Relaxed structures: amorphous Ca66Ti20Mg14

A learned potential made each cell by melting and quenching, and DFT then relaxed it at 0 K.

A cell of the glass, with its volume free (66 Ca, 14 Mg and 20 Ti atoms), relaxed in r2SCAN:
100
Lattice="15.2294 0 0 0 15.2294 0 0 0 15.2294" pbc="T T T"
Ca 5.694 7.18 0.016
Ti 15.096 11.591 0.028
Ca 5.577 12.823 0.423
Ca 3.041 9.899 0.53
Ti 13.633 1.283 0.897
Mg 10.191 12.709 1.033
Ti 2.521 14.026 0.993
Ti 1.204 1.188 1.303
Ca 8.167 0.28 1.418
Ti 14.877 14.074 1.489
Ca 6.87 3.786 1.595
Ca 15.007 4.147 1.803
Ca 12.314 6.675 1.772
Ca 10.738 3.179 1.873
Ti 13.528 11.742 2.044
Ca 15.21 8.818 2.147
Ca 4.411 1.081 2.354
Ti 1.123 11.924 2.445
Ti 12.389 14.232 2.411
Ca 3.217 6.31 2.732
Ca 8.524 6.851 2.886
Ca 10.678 9.949 2.857
Ca 6.057 9.599 3.001
Ti 14.472 0.68 3.449
Ti 1.576 14.504 3.385
Ca 3.986 12.566 3.688
Ca 7.896 12.779 3.693
Ti 14.503 13.18 4.048
Ca 10.632 0.706 4.435
Mg 7.401 1.513 4.433
Ca 1.843 2.975 4.548
Ca 13.077 3.465 5.001
Ca 5.313 4.071 5.112
Ca 0.056 6.399 5.204
Ca 2.775 9.143 5.183
Ca 14.036 10.019 5.179
Ca 11.422 12.506 5.212
Ca 9.26 4.266 5.425
Ca 11.465 7.32 5.456
Ca 4.761 0.12 5.989
Ca 6.368 7.332 6.005
Mg 1.434 0.301 6.112
Ca 1.469 12.365 6.626
Ca 13.538 15 6.552
Ca 8.923 10.203 6.744
Ca 5.431 11.541 6.755
Ca 8.341 14.378 6.922
Ca 7.285 2.409 7.833
Ca 2.787 6.019 7.808
Mg 13.557 11.813 7.821
Mg 3.798 2.768 7.879
Ca 11.097 2.033 8.11
Ca 0.372 2.656 8.29
Ca 12.965 5.489 8.448
Mg 11.889 9.21 8.389
Ca 9.298 6.822 8.516
Ca 0.141 8.741 8.788
Ca 10.791 12.989 9.094
Ca 2.92 14.937 9.215
Ca 5.929 8.908 9.258
Ca 5.939 5.114 9.458
Mg 0.344 12.021 9.972
Ca 6.89 12.725 9.984
Ca 13.942 14.643 10.149
Ca 3.324 11.308 10.218
Mg 13.234 2.585 10.882
Mg 13.054 10.733 10.852
Ca 9.646 4.131 11.031
Ca 6.777 1.068 11.111
Ca 9.632 10.24 11.147
Ca 3.439 2.667 11.364
Ca 0.413 4.847 11.36
Ca 10.478 0.624 11.537
Ca 12.242 7.271 11.687
Ca 3.595 7.039 11.938
Ti 1.622 13.992 11.88
Ti 0.589 1.196 11.968
Ca 7.678 7.387 11.984
Ca 0.814 9.791 12.54
Mg 11.572 12.914 12.473
Mg 4.613 13.895 12.482
Ca 5.526 10.441 12.845
Ti 14.627 12.698 12.924
Ca 6.38 4.18 13.105
Ti 13.377 0.384 13.338
Ca 8.379 13.502 13.392
Ti 2.649 0.553 13.912
Ca 12.444 3.675 13.851
Ti 2.137 12.648 13.957
Mg 8.913 2.321 14.055
Ti 0.151 2.255 14.199
Ti 0.426 14.779 14.254
Mg 5.654 1.057 14.37
Ca 12.34 10.016 14.393
Ca 0.351 6.671 14.488
Ca 9.519 5.974 14.626
Mg 10.973 0.291 15.038
Ca 3.111 3.8 14.961
Ti 12.852 13.268 15.04
Ca 8.469 9.89 15.096

A cell of the glass, with its volume free (66 Ca, 14 Mg and 20 Ti atoms), relaxed in r2SCAN:
100
Lattice="15.2263 0 0 0 15.2263 0 0 0 15.2263" pbc="T T T"
Mg 4.024 0.843 0.013
Mg 11.414 8.135 0.007
Mg 7.765 12.299 0.042
Ca 2.208 10.261 0.087
Ca 1.996 6.686 0.232
Ti 8.309 9.345 0.433
Ca 11.334 2.196 0.479
Ca 13.283 14.144 0.621
Mg 3.149 3.745 0.753
Ti 8.993 6.78 0.808
Ti 5.766 10.121 0.891
Mg 14.367 8.262 1.018
Ti 8.12 1.804 1.344
Ti 8.277 4.153 1.293
Ti 5.6 5.5 1.312
Ti 4.33 7.986 1.798
Ca 1.917 14.119 1.769
Ca 11.226 10.884 1.857
Ca 9.614 14.238 1.872
Ca 11.709 5.313 2.234
Ti 6.848 7.853 2.194
Mg 0.049 4.938 2.354
Ca 6.023 14.282 2.381
Ca 14.789 11.384 2.714
Ca 5.57 2.406 3.179
Ca 1.926 2.083 3.433
Ca 7.672 11.07 3.445
Ca 3.806 11.348 3.402
Ca 13.555 2.011 3.739
Ca 9.675 8.085 3.74
Ca 3.376 5.378 3.778
Ca 1.524 8.398 3.827
Ca 9.698 2.143 4.036
Ca 7.471 5.26 4.213
Ca 13.215 8.079 4.188
Ca 12.154 13.777 4.564
Ca 5.275 8.435 5.104
Ca 0.683 14.244 5.402
Ca 8.326 14.221 5.721
Ca 0.043 5.143 5.785
Ca 4.454 14.741 5.78
Ca 11.429 4.817 5.863
Ca 10.758 10.756 6.412
Ca 14.707 10.707 6.452
Ca 7.165 2.632 7.049
Ca 2.498 2.51 7.08
Ca 8.401 7.23 7.076
Ca 4.663 5.452 7.207
Ca 3.236 11.322 7.236
Ca 7.043 11.049 7.266
Ca 10.734 1.163 7.602
Ca 14.166 1.977 7.772
Ca 1.634 7.868 7.929
Ca 12.755 7.684 7.991
Ca 13.298 13.578 8.147
Ca 1.952 14.366 9.064
Ca 5.948 14.156 9.244
Ca 10.507 4.761 9.286
Ca 5.247 8.594 9.383
Mg 7.012 5.312 9.622
Ca 9.624 13.291 9.613
Ca 4.694 2.294 9.947
Ca 14.769 5.048 9.921
Ca 12.202 10.601 10.171
Ca 0.493 11.123 10.203
Ca 9.016 8.451 10.255
Ca 8.493 1.842 10.66
Mg 7.236 11.104 10.668
Ca 3.462 5.663 10.796
Ca 0.872 1.777 11.266
Ca 4 11.513 11.295
Ca 13.07 14.179 11.724
Ca 12.175 2.781 12.03
Ti 8.77 5.506 12.008
Ca 11.962 7.209 11.971
Mg 3.839 14.95 12.007
Ti 6.54 7.054 12.184
Ca 0.63 7.99 12.195
Ti 6.502 3.972 12.294
Mg 6.983 13.547 12.436
Ti 6.244 1.279 12.832
Mg 3.657 2.791 13.037
Mg 1.358 4.616 13.002
Mg 3.979 8.54 12.964
Ca 9.96 11.09 13.142
Ca 1.136 13.545 13.31
Ti 6.766 9.947 13.377
Ca 9.826 14.906 13.444
Ti 8.755 7.932 13.457
Ti 8.411 2.729 13.911
Ti 4.666 5.558 13.915
Ca 13.706 10.684 13.915
Mg 10.458 5.09 14.292
Ti 7.296 5.461 14.336
Ca 13.793 5.36 14.475
Ca 4.672 12.865 14.595
Ti 6.024 7.84 14.83
Ti 7.075 0.352 14.883
Ca 0.29 2.025 15.108
Ti 6.071 3.087 15.071

A cell of the glass, with its volume free (66 Ca, 14 Mg and 20 Ti atoms), relaxed in r2SCAN:
100
Lattice="15.235 0 0 0 15.235 0 0 0 15.235" pbc="T T T"
Ca 11.677 1.466 0.029
Ti 7.936 6.05 0.395
Ti 12.156 6.019 0.39
Ca 1.08 14.069 0.436
Ti 10.014 4.567 0.529
Ca 6.511 11.555 0.741
Ca 0.226 7.705 0.768
Ca 5.256 7.909 0.855
Ti 10.079 7.852 0.912
Ca 10.317 11.421 1.136
Ca 7.28 2.661 1.387
Ca 3.014 4.908 1.843
Mg 12.385 3.678 2.189
Ca 15.213 1.887 2.274
Ca 13.002 13.989 2.645
Ca 3.606 1.259 2.744
Ca 3.665 12.356 2.937
Ca 7.961 9.181 3.014
Ca 0.284 11.001 3.012
Ca 12.359 8.881 3.164
Ca 7.004 14.419 3.233
Ca 10.188 5.754 3.418
Ca 2.876 8.459 3.41
Ca 10.094 1.291 3.621
Ca 6.503 5.746 3.585
Ca 14.877 5.447 3.669
Mg 0.983 14.144 4.207
Ca 10.17 12.499 4.812
Ca 5.887 2.645 5.304
Ca 12.988 2.781 5.437
Ca 6.374 11.492 5.523
Mg 5.349 8.224 5.554
Ca 3.182 5.384 5.68
Ca 1.452 1.97 5.857
Ca 4.019 14.553 5.885
Ca 0.108 8.172 6.039
Ca 13.746 11.703 6.078
Mg 13.983 14.954 6.11
Ca 8.88 8.212 6.262
Ca 9.338 3.825 6.394
Ca 12.21 6.283 6.58
Ca 2.854 10.716 6.605
Ca 7.595 15.204 7.02
Ca 11.037 0.371 7.607
Ca 0.053 4.816 7.915
Ca 6.508 5.942 7.936
Ca 8.904 11.715 8.123
Mg 5.816 9.445 8.326
Ca 1.222 13.645 8.301
Ca 11.732 9.329 8.406
Ca 4.096 2.136 8.699
Mg 11.991 3.619 8.709
Ti 9.786 6.258 8.939
Ca 3.023 7.263 9.055
Ca 5.176 13.216 9.096
Ca 0.007 9.919 9.225
Ca 14.542 1.379 9.269
Ti 8.46 8.317 9.558
Ca 12.642 12.981 9.576
Ca 8.438 3.002 9.759
Mg 13.428 6.753 9.879
Mg 6.989 10.841 10.697
Ca 3.461 10.536 10.894
Ca 8.609 14.095 10.855
Ti 11.19 5.205 10.966
Ti 6.181 7.868 10.999
Mg 10.199 10.879 10.994
Ca 1.496 4.103 11.232
Ca 5.357 4.647 11.249
Ti 10.826 7.852 11.22
Ti 8.563 6.041 11.315
Ca 11.136 1.586 11.543
Ti 13.403 4.015 11.494
Ca 2.891 15.014 11.634
Mg 12.936 9.941 11.901
Ca 0.266 12.435 12.027
Ti 8.549 8.778 12.154
Ca 0.333 8.105 12.326
Ca 6.261 1.421 12.494
Mg 5.666 12.879 12.541
Ti 12.785 6.463 12.794
Ca 14.581 0.974 12.967
Ca 11.689 13.204 13.208
Ti 7.036 6.54 13.307
Ca 3.494 6.89 13.276
Mg 5.745 9.707 13.254
Mg 8.462 11.631 13.355
Ti 11.426 4.222 13.477
Ti 8.56 4.15 13.587
Ti 10.074 6.652 13.717
Ti 10.572 9.561 13.735
Ca 2.811 2.432 14.311
Ca 14.73 4.354 14.59
Mg 5.499 4.462 14.702
Ti 12.373 8.313 14.765
Ti 8.084 8.726 14.764
Ca 2.714 10.667 14.759
Ca 8.605 14.74 14.84
Ca 13.878 11.039 15.03
Ca 4.78 14.603 15.148

A cell of the glass, with its volume free (66 Ca, 14 Mg and 20 Ti atoms), relaxed in r2SCAN:
100
Lattice="15.2119 0 0 0 15.2119 0 0 0 15.2119" pbc="T T T"
Ca 4.047 2.324 0.087
Ca 8.418 10.124 0.212
Ca 3.358 6.029 0.254
Ca 13.646 13.463 0.252
Ca 7.637 13.805 0.868
Ca 10.697 0.784 1.007
Ca 12.049 4.226 1.089
Ca 7.722 2.76 1.439
Ca 0.784 0.784 1.489
Ca 11.369 7.931 1.703
Ca 2.374 9.139 2.218
Ca 5.893 7.682 2.34
Ca 14.11 10.273 2.371
Ca 10.747 12.146 2.492
Ca 1.82 12.762 2.638
Ca 5.477 11.542 2.749
Mg 2.194 3.53 2.802
Ca 0.067 6.13 2.798
Ca 4.706 0.193 3.062
Mg 14.316 2.971 3.484
Ca 9.095 5.654 3.59
Ca 5.339 4.081 3.87
Ca 12.981 15.009 4.013
Ca 8.525 9.502 4.09
Mg 11.191 2.704 4.153
Mg 3.183 6.586 4.214
Ca 8.736 15.204 4.258
Ca 12.459 5.718 5.1
Ca 1.31 0.717 5.248
Ca 11.925 9.341 5.251
Ca 14.896 12.161 5.633
Ca 0.372 8.383 5.73
Ca 4.026 9.537 5.653
Ca 8.482 3.05 6.126
Ca 6.502 7.09 6.076
Ca 7.084 12.367 6.106
Ca 3.388 12.983 6.08
Ca 2.205 4.194 6.226
Ca 5.154 1.151 6.478
Ca 10.811 12.731 6.624
Mg 11.076 0.99 6.868
Ca 13.833 2.905 6.908
Ti 9.419 6.288 7.145
Mg 5.691 4.348 7.46
Mg 12.253 7.314 7.978
Ca 9.245 9.433 7.966
Ti 8.528 14.904 8.026
Ti 11.022 4.445 8.082
Mg 13.406 10.359 8.074
Ca 13.627 14.436 8.333
Ca 0.201 6.26 8.729
Ca 3.808 6.845 8.71
Ca 1.583 10.551 8.661
Ti 8.296 4.422 8.968
Ca 1.943 14.863 9.045
Mg 3.604 2.741 9.097
Ca 5.508 13.925 9.135
Ti 9.436 1.832 9.164
Ti 6.758 1.924 9.22
Ti 8.484 12.85 9.164
Ti 7.337 6.821 9.289
Ca 5.736 10.136 9.277
Ti 12.028 2.203 9.734
Ti 10.062 6.476 9.726
Ti 12.813 4.885 9.93
Ti 10.708 14.759 9.941
Ca 0.149 2.621 10.264
Ti 5.965 4.513 10.375
Ca 11.157 11.577 10.352
Ti 8.208 0.048 10.8
Ca 13.462 8.592 10.914
Ti 10.518 4.1 10.952
Ca 14.478 12.417 11.342
Ti 7.75 2.765 11.418
Ti 13.016 0.35 11.463
Ti 8.238 5.513 11.508
Ca 3.265 12.192 11.579
Ca 4.84 1.09 11.833
Ca 8.892 8.929 11.769
Ti 10.564 1.408 11.908
Ca 1.987 8.358 11.9
Ca 2.903 4.5 11.958
Mg 14.803 5.623 12.015
Ti 12.761 3.156 12.143
Ca 5.601 7.317 12.237
Ca 7.118 12.422 12.349
Ca 1.056 0.184 12.949
Ca 11.524 6.31 13.072
Ca 10.515 13.706 13.229
Mg 6.189 4.109 13.502
Mg 7.76 0.933 13.776
Mg 9.657 3.488 13.835
Ca 12.1 10.312 14.06
Mg 13.201 1.28 14.248
Ca 1.051 11.173 14.432
Ca 4.725 10.016 14.527
Ca 0.269 3.765 14.712
Ca 14.823 7.637 14.714
Ca 4.049 13.761 14.865
Ca 8.239 6.353 15.024

A cell of the glass, with its volume free (66 Ca, 14 Mg and 20 Ti atoms), relaxed in r2SCAN:
100
Lattice="15.2367 0 0 0 15.2367 0 0 0 15.2367" pbc="T T T"
Ca 12.107 12.898 0.005
Ti 6.207 6.07 0.371
Ca 1.382 9.098 0.372
Ca 3.717 14.371 0.444
Ca 7.718 14.986 0.517
Ca 7.747 3.452 0.585
Ti 1.708 5.602 0.573
Ca 0.553 12.671 0.619
Ti 4.094 4.493 0.944
Ca 6.267 11.604 1.052
Ca 1.818 2.252 1.163
Ti 8.314 6.721 1.431
Ca 11.056 1.028 1.567
Ca 13.885 4.155 1.727
Mg 5.143 1.689 1.888
Ti 3.605 7.046 1.968
Ti 5.994 8.194 2.129
Mg 9.112 9.531 2.126
Ca 11.62 7.374 2.348
Ca 13.169 10.6 2.673
Ca 3.374 10.93 2.898
Ti 5.594 5.513 3.042
Ca 14.18 14.811 3.025
Ca 10.352 4.208 3.065
Ca 9.732 12.833 3.128
Ti 2.635 5.033 3.2
Ca 0.375 7.416 3.362
Ca 6.18 14.091 3.893
Ca 7.51 2.397 4.089
Ca 2.621 14.894 4.238
Mg 4.042 2.772 4.332
Ca 6.968 10.412 4.505
Ca 0.373 2.959 4.581
Ca 8.387 6.61 4.622
Ca 4.142 7.913 5.129
Ca 0.536 11.761 5.149
Ca 12.011 1.737 5.264
Ca 12.839 5.653 5.291
Ca 10.698 9.483 5.52
Ca 12.196 13.033 5.821
Mg 9.191 15.22 5.845
Ca 5.652 4.66 6.586
Ca 1.692 5.793 6.732
Ca 14.388 8.752 6.83
Ca 4.094 11.907 7.004
Ca 14.95 15.198 6.958
Ca 5.881 0.619 7.076
Ca 8.54 12.245 7.345
Ca 2.555 2.255 7.427
Ca 9.345 3.433 7.36
Ca 7.299 8.237 7.45
Ca 13.841 3.687 8.104
Ca 11.052 6.782 8.304
Ca 11.359 0.083 8.823
Ca 12.334 10.994 8.895
Mg 4.68 6.708 9.003
Ca 0.64 12.396 9.133
Ca 2.206 8.79 9.395
Mg 6.047 13.237 9.405
Mg 9.502 9.34 9.704
Ca 5.982 9.959 10.104
Ca 7.82 0.898 10.217
Ca 3.381 15.119 10.16
Ca 5.059 3.455 10.264
Ca 1.606 4.527 10.329
Ca 7.848 5.95 10.34
Ca 14.93 1.14 10.575
Ca 14.055 7.159 10.554
Ca 11.337 3.563 10.851
Mg 3.449 11.738 11.002
Ca 9.18 12.47 10.997
Ti 3.681 6.38 11.737
Ca 13.16 13.425 11.716
Mg 10.743 6.835 11.9
Ca 0.364 10.425 12.339
Ti 5.985 7.684 12.444
Ti 8.336 8.854 12.424
Ca 11.8 9.965 12.373
Mg 8.224 3.395 12.47
Ti 3.533 9.013 12.551
Ca 5.909 13.556 12.679
Mg 1.417 13.817 12.669
Mg 2.014 1.627 12.917
Ca 10.339 0.52 13.05
Ti 5.697 5.081 13.112
Ca 14.703 4.193 13.159
Ti 1.517 6.982 13.171
Ti 5.945 10.306 13.188
Ti 2.823 4.545 13.54
Ca 5.246 1.929 13.64
Ti 8.181 6.302 13.669
Mg 3.254 11.6 14.029
Ca 14.178 0.739 14.413
Ti 3.916 6.803 14.375
Ca 9.024 11.485 14.396
Ca 10.965 4.551 14.531
Ca 13.612 7.45 14.512
Mg 10.192 8.22 14.724
Ti 7.163 8.556 14.883
Ti 4.51 9.295 15.205

A cell of the glass, with its volume free (66 Ca, 14 Mg and 20 Ti atoms), relaxed in r2SCAN:
100
Lattice="15.2608 0 0 0 15.2608 0 0 0 15.2608" pbc="T T T"
Ti 8.502 12.441 0.131
Ca 1.78 6.446 0.466
Ca 12.427 3.878 0.6
Ca 13.727 0.53 0.732
Mg 13.424 6.891 0.794
Ti 10.949 11.164 0.846
Ca 8.801 4.938 0.893
Ti 8 9.922 0.913
Mg 5.353 14.188 0.863
Ca 14.168 12.262 1.043
Ti 10.328 8.408 1.124
Mg 0.28 9.201 1.565
Ca 2.911 11.761 1.698
Ti 10.769 13.604 1.798
Ca 6.49 2.024 1.923
Ca 5.294 5.825 1.973
Mg 5.421 9.189 2.285
Ti 6.483 11.925 2.324
Ti 8.126 14.229 2.354
Ca 2.243 3.142 2.498
Mg 12.826 9.157 2.603
Ti 8.124 7.769 2.737
Ti 9.111 11.491 2.825
Ca 10.393 1.623 3.31
Ca 11.22 6.1 3.373
Ca 14.904 6.079 3.622
Ti 11.721 11.653 3.648
Ca 1.095 14.938 3.564
Ca 2.604 8.358 3.838
Ti 10.026 9.114 3.841
Mg 13.066 14.287 3.802
Ca 4.702 14.719 4.003
Ca 13.616 2.369 4.428
Ti 7.473 9.985 4.406
Ti 10.086 13.773 4.442
Ca 15.248 11.206 4.483
Ca 8.176 4.585 4.556
Mg 4.702 11.144 4.679
Ti 7.46 12.732 4.689
Mg 7.705 0.656 4.948
Ca 4.907 3.316 5.394
Ca 5.712 7.304 5.471
Ti 9.695 11.258 5.468
Ca 12.559 9.118 5.882
Mg 2.464 12.793 6.052
Ti 12.112 12.852 6.246
Ti 11.863 15.042 6.364
Ca 1.068 3.553 6.502
Ca 12.501 5.275 6.73
Ca 9.229 7.597 6.831
Ca 9.945 2.378 6.947
Mg 5.325 13.314 6.916
Ca 15.041 14.624 6.954
Ca 0.516 7.407 7.05
Ca 3.262 0.657 7.491
Ca 3.462 9.838 7.474
Ca 8.967 13.945 7.529
Mg 6.602 1.209 7.733
Ca 7.141 10.717 7.76
Ca 14.67 11.089 8.26
Ca 7.286 4.544 8.439
Ca 13.187 2.074 8.523
Ca 3.592 5.562 8.512
Ca 10.837 10.826 8.634
Mg 6.168 7.735 8.813
Ca 12.756 7.783 9.588
Ca 2.282 12.821 9.645
Ca 12.349 14.024 9.704
Ca 15.001 4.849 10
Ca 5.794 13.998 10.016
Ca 10.685 4.762 10.108
Ca 9.134 1.017 10.432
Ca 1.417 8.734 10.441
Ca 5.109 2.437 10.701
Ca 1.36 1.433 10.753
Ca 8.891 8.6 11.023
Ca 5.089 10.044 11.062
Ca 8.82 12.382 11.398
Ca 6.257 6.225 11.812
Ca 12.873 10.64 11.821
Ca 2.715 5.705 12.126
Ca 12.516 2.026 12.375
Ca 15.071 13.847 12.664
Ca 8.324 3.568 12.89
Ca 14.512 6.974 12.973
Ca 3.883 12.806 13.1
Ca 10.963 6.636 13.487
Ti 7.306 10.575 13.547
Ca 6.882 15.037 13.513
Ca 11.338 13.398 13.695
Ca 1.143 10.244 13.769
Ca 0.449 3.338 14.048
Ti 9.825 10.159 14.045
Ca 4.556 3.425 14.352
Ca 4.584 8.554 14.417
Mg 7.897 7.679 14.489
Mg 12.868 9.454 14.774
Ca 2.414 0.212 15.152
Ca 9.807 1.045 15.164
Ti 5.821 11.452 15.229
